ZrW2AlC2 (P63/mmc)

ZrW2AlC2 was modelled from ZrTa2AlC2 (P63/mmc; itself a constructed crystal) by replacing Ta by W.

We optimised the atoms and lattice with plane-wave r2SCAN in our DFT code, keeping the symmetry. For comparison we relaxed it with PBEsol (our DFT code).

Computing times, on virtual CPUs of a shared AMD EPYC server
Method | k-points | One run
r2SCAN (our DFT code) | 12×12×2 | 46 s on 1 CPU
PBEsol (our DFT code) | 12×12×2 | 33 s on 1 CPU
MS2 (GPAW) | 12×12×2 | not given
HSE06 (our DFT code) | 11×11×2 | 94 s on 6 CPUs
One run is the wall time to compute the 12-atom cell from scratch, at fixed geometry with those k-points, plus any analysis of its bands, orbitals and charges, which differs between methods.

The formation energy's elemental references include diamond-cubic C. The resistivity is only the part that phonons cause in a perfect, ordered crystal, by the Boltzmann equation with harmonic phonons and no thermal expansion. In tests, half of 74 compounds measured 1.1 to 2 times r2SCAN's value, or 1.2 to 2.1 times PBEsol's, in part from their defects. A quarter measured more, carbides often several times as much, and a few about a third less than was computed. Spin-orbit coupling is left out, and can matter with W: in tests with Ta, W, Re, Ir and Pt, leaving it out put the resistivity 4 to 36% low. With a mean free path under about 3 nm a real metal's resistivity begins to saturate. That is left out, and may be why PBEsol puts titanium's and vanadium's about 25% high. Vanadium's is 60% high in r2SCAN, which makes its coupling too strong. The mean over directions is the inverse of the mean conductivity, and is near a polycrystal's value.

Property | Method and value
Formation energy (eV/atom) | r2SCAN gives −0.398, PBEsol gives −0.393
Volume per atom (Å³) | r2SCAN gives 13.06, PBEsol gives 12.88
Resistivity from phonons at 300 K (mean over directions), in μΩ cm | r2SCAN gives 86.4, PBEsol gives 66.0
Bulk modulus (GPa) | PBEsol gives 237

It has no band gap in r2SCAN, and the states at the Fermi level are mainly W d. It has none in HSE06 either.

At 0 K, r2SCAN finds no imaginary vibration in a supercell of 600 atoms.

Hexagonal, P63/mmc (No. 194), with a = 3.080 Å, c = 19.078 Å
C 4f (2/3, 1/3, 0.0761)
Al 2b (0, 0, 1/4)
Zr 2a (0, 0, 0)
W 4f (1/3, 2/3, 0.1377)